Relaxed surfaces of MnSn5O12 (Pmmm)

Miller indices refer to the conventional cell with roughly a = 6.6 Å, b = 19.9 Å, c = 3.1 Å. A slab's termination, or an adsorbate's site, needn't be the most stable one. Unless it was free, the lattice is the bulk crystal's, which may come from another functional.

A (010) slab (4 Mn, 48 O and 20 Sn atoms), relaxed in r2SCAN+rVV10 with the first 44 atoms held:
72
Lattice="6.3042 0 0 3.1527 6.6544 0 0 0 33.4238" pbc="T T F"
Sn 1.576 0 11.487
Sn 4.728 0 11.487
O 3.152 1.295 11.483
O 6.304 1.295 11.483
Sn 3.152 3.327 11.455
Sn 6.304 3.327 11.455
O 3.153 5.359 11.483
O 6.305 5.359 11.483
O 1.576 3.327 12.776
O 4.728 3.327 12.776
O 1.576 0 13.537
O 4.728 0 13.537
Sn 0 0 14.85
Sn 3.152 0 14.85
O 3.152 2.031 14.841
O 6.304 2.031 14.841
Sn 1.576 3.327 14.837
Sn 4.728 3.327 14.837
O 3.152 4.623 14.841
O 6.305 4.623 14.841
O 1.576 0 16.163
O 4.728 0 16.163
O 1.576 3.327 16.898
O 4.728 3.327 16.898
Sn 1.576 0 18.217
Sn 4.728 0 18.217
O 3.152 1.296 18.217
O 6.304 1.296 18.217
Sn 3.152 3.327 18.217
Sn 6.304 3.327 18.217
O 3.153 5.359 18.217
O 6.305 5.359 18.217
O 1.576 3.327 19.536
O 4.728 3.327 19.536
O 1.576 0 20.271
O 4.728 0 20.271
Sn 0 0 21.585
Sn 3.152 0 21.585
O 3.152 2.031 21.593
O 6.304 2.031 21.593
Sn 1.576 3.327 21.597
Sn 4.728 3.327 21.597
O 3.152 4.623 21.593
O 6.305 4.623 21.593
O 1.575 0.001 7.199
O 7.882 6.653 7.199
Mn 0 0 8.212
Mn 3.152 0 8.215
O 3.146 2.132 8.162
O 6.299 2.133 8.162
O 3.158 4.521 8.162
O 6.311 4.522 8.162
Mn 1.576 3.327 8.332
Mn 4.728 3.327 8.332
O 4.727 0.002 9.463
O 4.729 6.653 9.463
O 1.576 3.327 10.127
O 4.728 3.327 10.128
O 1.576 0 22.901
O 4.728 0 22.901
O 1.576 3.327 23.66
O 4.728 3.327 23.66
Sn 1.576 0 24.891
Sn 4.728 0 24.891
O 3.152 1.239 25.135
O 6.304 1.239 25.135
Sn 3.152 3.327 25.12
Sn 6.304 3.327 25.12
O 3.153 5.416 25.135
O 6.305 5.415 25.135
O 1.576 3.327 26.306
O 4.728 3.327 26.306

A (120) slab (8 Mn, 96 O and 40 Sn atoms), relaxed in r2SCAN+rVV10:
144
Lattice="6.3042 0 0 0.0011 23.9151 0 0 0 25.3376" pbc="T T F"
O 1.587 4.777 6.989
O 4.724 4.948 7.077
O 0.921 7.669 7.223
O 2.231 7.671 7.223
O 0.006 20.377 7.763
O 1.779 22.993 7.838
O 4.531 22.98 7.82
O 4.728 10.057 7.914
Sn 4.734 16.831 7.927
Sn 1.576 16.926 7.878
O 0.046 13.016 7.957
O 3.112 13.024 7.953
O 3.146 20.361 7.958
Sn 3.151 4.335 8.125
Sn 0.008 4.351 8.111
Sn 4.729 12.02 8.093
O 1.575 10.198 8.185
Mn 3.163 23.535 8.525
Sn 0.085 9.047 8.83
Sn 3.068 9.053 8.835
Sn 1.518 21.071 8.806
Sn 4.786 21.057 8.796
O 4.743 3.303 9.018
O 1.568 3.319 9.059
O 1.573 15.19 9.119
O 3.157 17.524 9.098
O 6.303 17.564 9.093
O 3.174 1.204 9.162
O 4.734 15.134 9.201
O 0.003 1.247 9.316
O 4.727 7.96 9.381
O 0.026 5.668 9.655
O 3.13 5.663 9.654
Sn 0.052 14.012 9.737
Sn 3.104 14.02 9.732
O 1.578 8.072 9.843
O 6.299 21.975 9.948
O 3.17 22.287 9.876
Mn 1.475 1.893 10.218
Mn 4.854 1.89 10.203
O 4.728 12.628 10.201
O 1.588 19.674 10.313
O 4.719 19.671 10.306
O 3.207 10.29 10.499
O 6.25 10.287 10.495
O 1.581 12.826 10.459
Sn 4.719 6.33 10.755
Sn 1.591 6.332 10.853
Sn 3.155 18.487 10.888
Sn 6.304 18.504 10.899
O 1.579 0.263 11.15
O 4.737 0.291 11.204
O 3.143 2.55 11.156
O 0.002 2.573 11.177
Sn 1.574 11.064 11.522
Sn 4.731 11.038 11.643
O 3.167 14.923 11.571
O 6.292 14.918 11.575
O 1.573 17.368 11.564
O 4.733 17.371 11.557
Sn 0.003 23.008 11.719
O 3.199 7.141 11.845
O 6.264 7.104 11.804
O 4.726 4.632 11.939
Sn 3.16 23.088 11.85
O 1.579 4.629 11.97
O 1.598 21.929 12.464
O 4.717 21.926 12.518
Mn 3.152 3.652 12.601
O 0.008 11.831 12.622
O 3.145 11.812 12.626
Mn 0.003 3.749 12.727
Sn 1.578 15.644 12.661
Sn 4.73 15.674 12.675
O 3.162 19.487 12.71
O 6.298 19.506 12.707
O 1.562 9.39 12.812
O 4.747 9.388 12.868
O 1.574 2.769 13.389
O 4.731 2.772 13.358
O 0.048 0.262 13.483
O 3.112 0.299 13.524
Sn 0.004 8.228 13.479
Sn 3.151 8.308 13.61
Sn 1.581 20.279 13.689
O 1.58 13.946 13.777
O 4.725 13.949 13.769
O 0.015 16.396 13.765
O 3.14 16.401 13.761
Sn 4.728 20.254 13.811
O 1.582 7.108 14.121
O 3.157 4.828 14.15
O 0.002 4.851 14.172
O 4.728 7.138 14.18
Sn 0.002 12.83 14.445
Sn 3.15 12.813 14.434
Sn 4.743 1.071 14.475
Sn 1.567 1.07 14.575
O 0.056 21.027 14.834
O 3.1 21.029 14.837
O 4.734 18.492 14.875
O 1.565 11.645 15.026
O 4.738 11.643 15.019
Mn 1.68 5.505 15.116
Mn 4.605 5.512 15.118
O 1.577 18.69 15.133
O 3.143 9.34 15.382
O 0.018 9.028 15.453
O 4.731 23.246 15.485
Sn 3.205 17.307 15.599
Sn 6.256 17.299 15.604
O 3.178 1.734 15.674
O 6.282 1.738 15.675
O 1.576 23.359 15.949
O 3.141 6.154 16.011
O 1.583 16.184 16.135
O 0.014 6.196 16.168
O 0.005 13.793 16.235
O 3.15 13.753 16.24
O 4.726 16.127 16.216
O 1.589 4.096 16.31
O 4.718 4.083 16.267
Sn 4.667 10.245 16.525
Sn 1.631 10.257 16.534
Sn 3.238 22.272 16.501
Sn 6.221 22.266 16.496
Mn 0.008 7.78 16.804
O 4.729 21.12 17.144
Sn 3.158 3.051 17.218
Sn 6.302 3.067 17.204
Sn 1.577 19.301 17.24
O 6.296 10.954 17.373
Sn 1.581 14.485 17.407
O 3.199 18.305 17.376
O 6.265 18.297 17.381
O 1.577 21.264 17.416
O 1.375 8.332 17.512
O 4.928 8.325 17.489
Sn 4.728 14.39 17.455
O 3.154 10.938 17.568
O 4.074 23.652 18.103
O 5.384 23.65 18.103
O 1.571 2.452 18.252
O 4.738 2.629 18.341

A (010) slab (4 Mn, 48 O and 20 Sn atoms), relaxed in r2SCAN+rVV10 with the first 44 atoms held:
72
Lattice="6.3042 0 0 3.1527 6.6544 0 0 0 33.3891" pbc="T T F"
Mn 0 0 11.634
Mn 3.152 0 11.634
O 3.15 2.07 11.634
O 6.302 2.07 11.634
Mn 1.576 3.327 11.634
Mn 4.728 3.327 11.634
O 3.155 4.585 11.634
O 6.307 4.585 11.634
O 1.576 0 12.776
O 4.728 0 12.776
O 1.576 3.327 13.502
O 4.728 3.327 13.502
Sn 1.576 0 14.838
Sn 4.728 0 14.838
O 3.152 1.295 14.834
O 6.304 1.295 14.834
Sn 3.152 3.327 14.806
Sn 6.304 3.327 14.806
O 3.153 5.359 14.834
O 6.305 5.359 14.834
O 1.576 3.327 16.127
O 4.728 3.327 16.127
O 1.576 0 16.888
O 4.728 0 16.888
Sn 0 0 18.201
Sn 3.152 0 18.201
O 3.152 2.031 18.192
O 6.304 2.031 18.192
Sn 1.576 3.327 18.188
Sn 4.728 3.327 18.188
O 3.152 4.623 18.192
O 6.305 4.623 18.192
O 1.576 0 19.515
O 4.728 0 19.515
O 1.576 3.327 20.249
O 4.728 3.327 20.249
Sn 1.576 0 21.569
Sn 4.728 0 21.569
O 3.152 1.296 21.569
O 6.304 1.296 21.569
Sn 3.152 3.327 21.569
Sn 6.304 3.327 21.569
O 3.153 5.359 21.569
O 6.305 5.359 21.569
O 1.576 3.327 7.136
O 4.728 3.327 7.136
O 3.152 1.24 8.258
O 6.304 1.24 8.258
Sn 3.152 3.327 8.32
Sn 6.304 3.327 8.32
O 3.153 5.414 8.258
O 6.305 5.414 8.258
Sn 1.576 0 8.511
Sn 4.728 0 8.511
O 1.576 3.327 9.764
O 4.728 3.327 9.764
O 1.576 0 10.497
O 4.728 0 10.497
O 1.576 3.327 22.884
O 4.728 3.327 22.884
O 1.576 0 23.634
O 4.728 0 23.634
Sn 1.576 3.327 24.873
Sn 4.728 3.327 24.873
Sn 0 0 25.093
Sn 3.152 0 25.093
O 3.152 2.088 25.116
O 6.304 2.088 25.116
O 3.152 4.566 25.116
O 6.304 4.566 25.116
O 1.576 0 26.28
O 4.728 0 26.28

A (100) slab (8 Mn, 96 O and 40 Sn atoms), relaxed in r2SCAN+rVV10 with the first 60 atoms held:
144
Lattice="6.3042 0 0 0 19.8698 0 0 0 26.8532" pbc="T T F"
Mn 0 0 11.763
Mn 3.152 0 11.763
O 1.576 1.142 11.763
O 4.728 1.142 11.763
Sn 1.576 3.204 11.763
Sn 4.728 3.204 11.763
O 1.576 5.254 11.763
O 4.728 5.254 11.763
Sn 0 6.567 11.763
Sn 3.152 6.567 11.763
O 1.576 7.881 11.763
O 4.728 7.881 11.763
Sn 1.576 9.935 11.763
Sn 4.728 9.935 11.763
O 1.576 11.989 11.763
O 4.728 11.989 11.763
Sn 0 13.302 11.763
Sn 3.152 13.302 11.763
O 1.576 14.615 11.763
O 4.728 14.615 11.763
Sn 1.576 16.665 11.763
Sn 4.728 16.665 11.763
O 1.576 18.727 11.763
O 4.728 18.727 11.763
O 0 3.201 13.058
O 3.152 3.201 13.058
O 0 9.935 13.059
O 3.152 9.935 13.059
O 0 16.669 13.058
O 3.152 16.669 13.058
O 3.15 0 13.832
O 6.302 0 13.832
O 0 6.559 13.794
O 3.152 6.559 13.794
O 0 13.311 13.794
O 3.152 13.311 13.794
Mn 1.576 0 15.09
Mn 4.728 0 15.09
O 1.576 1.868 15.09
O 4.728 1.868 15.09
Sn 0 3.172 15.09
Sn 3.152 3.172 15.09
O 1.576 4.494 15.09
O 4.728 4.494 15.09
Sn 1.576 6.555 15.09
Sn 4.728 6.555 15.09
O 1.576 8.616 15.09
O 4.728 8.616 15.09
Sn 0 9.935 15.09
Sn 3.152 9.935 15.09
O 1.576 11.254 15.09
O 4.728 11.254 15.09
Sn 1.576 13.315 15.09
Sn 4.728 13.315 15.09
O 1.576 15.376 15.09
O 4.728 15.376 15.09
Sn 0 16.697 15.09
Sn 3.152 16.697 15.09
O 1.576 18.002 15.09
O 4.728 18.002 15.09
O 0.003 6.546 7.048
O 3.155 6.546 7.048
O 0.003 13.324 7.048
O 3.155 13.324 7.048
O 0.011 0 7.581
O 3.163 0 7.581
O 1.582 4.389 8.135
O 4.734 4.389 8.135
O 1.582 15.48 8.135
O 4.734 15.48 8.135
Sn 1.579 6.543 8.235
Sn 4.731 6.543 8.235
O 1.578 8.675 8.211
O 4.73 8.675 8.211
O 1.578 11.195 8.211
O 4.73 11.195 8.211
Sn 1.579 13.326 8.235
Sn 4.731 13.326 8.235
O 1.586 1.89 8.392
O 4.738 1.89 8.392
O 1.586 17.979 8.392
O 4.738 17.979 8.392
Sn 0.007 3.16 8.482
Sn 3.159 3.16 8.482
Sn 0.002 9.935 8.451
Sn 3.154 9.935 8.451
Sn 0.007 16.71 8.482
Sn 3.159 16.71 8.482
Mn 1.603 0 8.597
Mn 4.755 0 8.597
O 0.002 6.533 9.686
O 3.154 6.533 9.686
O 0.002 13.337 9.686
O 3.154 13.337 9.686
O 3.149 0 9.887
O 6.301 0 9.887
O 0 9.935 10.441
O 3.152 9.935 10.441
O 0.001 3.252 10.456
O 3.153 3.252 10.456
O 0.001 16.618 10.456
O 3.153 16.618 10.456
O 3.146 0 16.231
O 6.298 0 16.231
O 0 6.553 16.409
O 3.152 6.553 16.409
O 0 13.317 16.409
O 3.152 13.317 16.409
O 0.001 3.324 17.121
O 3.153 3.324 17.121
O 0 9.935 17.146
O 3.153 9.935 17.146
O 0.001 16.546 17.121
O 3.153 16.546 17.121
Mn 3.144 0 18.023
Mn 6.296 0 18.023
O 1.574 1.11 18.178
O 4.726 1.11 18.178
O 1.574 18.759 18.178
O 4.726 18.759 18.178
Sn 0.001 6.541 18.407
Sn 3.153 6.541 18.407
Sn 0.001 13.329 18.407
Sn 3.153 13.329 18.407
Sn 1.577 3.16 18.548
Sn 4.729 3.16 18.548
Sn 1.577 16.71 18.548
Sn 4.729 16.71 18.548
O 1.577 7.806 18.611
O 4.729 7.806 18.611
Sn 1.577 9.935 18.598
Sn 4.729 9.935 18.598
O 1.577 12.064 18.611
O 4.729 12.064 18.611
O 1.577 5.289 18.709
O 4.729 5.289 18.709
O 1.577 14.58 18.709
O 4.729 14.58 18.709
O 0.001 3.019 19.735
O 3.153 3.019 19.735
O 0.001 16.85 19.735
O 3.153 16.85 19.735
O 0.001 9.935 19.784
O 3.153 9.935 19.784

A (110) slab (8 Mn, 96 O and 40 Sn atoms, net moment 0.6 μB), relaxed in r2SCAN+rVV10 with the first 84 atoms held:
144
Lattice="6.3042 0 0 3.1527 20.9545 0 0 0 29.5635" pbc="T T F"
O 3.15 0.657 11.347
O 6.302 0.657 11.347
Sn 3.152 4.065 11.532
Sn 6.304 4.065 11.532
Sn 3.153 14.727 11.47
Sn 6.305 14.727 11.47
O 3.153 18.331 11.629
O 6.305 18.331 11.629
O 3.152 7.687 11.685
O 6.305 7.687 11.685
O 1.576 2.828 11.946
O 4.728 2.828 11.946
O 4.729 13.481 11.887
O 7.881 13.481 11.887
Mn 1.576 1.057 12.54
Mn 4.728 1.057 12.54
Sn 4.729 11.534 12.54
Sn 7.881 11.534 12.54
O 4.729 20.24 13.133
O 7.881 20.24 13.133
O 1.577 9.586 13.192
O 4.729 9.586 13.192
O 3.153 4.737 13.45
O 6.305 4.737 13.45
O 3.153 15.38 13.394
O 6.305 15.38 13.394
Sn 3.153 19.003 13.547
Sn 6.305 19.003 13.547
Sn 3.153 8.341 13.609
Sn 6.305 8.341 13.609
O 3.155 1.456 13.732
O 6.307 1.456 13.732
O 3.153 11.945 13.768
O 6.305 11.945 13.768
O 1.577 7.096 14.026
O 4.729 7.096 14.026
O 4.729 17.75 13.967
O 7.881 17.75 13.967
Sn 4.729 15.796 14.621
Sn 7.881 15.796 14.621
Sn 1.577 5.152 14.677
Sn 4.729 5.152 14.677
O 1.577 3.196 15.332
O 4.729 3.196 15.332
O 4.729 13.841 15.276
O 7.881 13.841 15.276
O 3.153 8.978 15.538
O 6.305 8.978 15.538
O 3.153 19.621 15.483
O 6.305 19.621 15.483
Mn 3.153 2.113 15.695
Mn 6.305 2.113 15.695
Sn 3.153 12.59 15.695
Sn 6.305 12.59 15.695
O 3.153 5.56 15.906
O 6.305 5.56 15.906
O 3.153 16.203 15.851
O 6.305 16.203 15.851
O 1.577 1.03 16.057
O 4.729 1.03 16.057
O 4.729 11.34 16.113
O 7.881 11.34 16.113
Sn 4.729 20.029 16.712
Sn 7.881 20.029 16.712
Sn 1.577 9.385 16.768
Sn 4.729 9.385 16.768
O 1.577 7.431 17.423
O 4.729 7.431 17.423
O 4.729 18.085 17.363
O 7.881 18.085 17.363
O 3.153 13.236 17.621
O 6.305 13.236 17.621
O 3.15 2.77 17.657
O 6.303 2.77 17.657
Sn 3.153 6.178 17.842
Sn 6.305 6.178 17.842
Sn 3.153 16.84 17.78
Sn 6.305 16.84 17.78
O 3.153 20.444 17.939
O 6.305 20.444 17.939
O 3.153 9.801 17.995
O 6.305 9.801 17.995
O 4.729 15.594 18.197
O 7.881 15.594 18.197
O 3.15 3.01 7.054
O 6.303 2.971 7.06
Sn 1.576 3.037 8.26
Sn 4.725 3.037 8.26
O 1.594 1.144 9.016
O 4.709 1.142 9.011
O 3.152 17.634 9.101
O 6.304 17.573 9.113
O 3.152 7.13 9.177
O 6.305 7.13 9.177
Mn 6.312 0.119 9.598
O 3.151 3.579 9.556
O 6.303 3.58 9.552
Mn 3.156 0.13 9.653
O 4.761 19.981 9.798
O 7.849 19.98 9.796
Sn 4.731 17.935 10.253
Sn 7.878 17.936 10.253
Sn 1.576 7.198 10.39
Sn 4.728 7.198 10.39
O 4.726 15.801 10.774
O 7.883 15.802 10.774
O 1.576 5.312 11.145
O 4.728 5.312 11.145
O 3.153 11.189 11.32
O 6.305 11.189 11.32
O 1.574 5.113 18.492
O 4.725 5.114 18.493
Mn 1.555 3.155 18.851
Mn 4.699 3.156 18.854
Sn 4.729 13.667 18.866
Sn 7.881 13.667 18.866
O 1.569 1.411 19.571
O 4.718 1.411 19.573
O 4.729 11.744 19.63
O 7.881 11.744 19.63
O 3.152 17.548 19.715
O 6.304 17.549 19.714
Sn 3.146 0.13 19.821
Sn 6.298 0.135 19.819
O 3.144 3.499 19.81
O 6.295 3.495 19.803
Sn 3.153 10.402 19.947
Sn 6.305 10.402 19.947
O 3.153 14.071 20.105
O 6.305 14.071 20.104
O 4.723 20.022 20.49
O 7.878 20.021 20.489
O 1.577 9.344 20.564
O 4.729 9.344 20.564
Sn 4.727 17.902 21.115
Sn 7.879 17.902 21.115
O 4.728 15.939 21.781
O 7.88 15.939 21.781
Sn 3.152 14.596 22.071
Sn 6.304 14.596 22.071
O 3.151 18.391 22.216
O 6.303 18.394 22.214
O 4.728 13.543 22.706
O 7.88 13.543 22.706
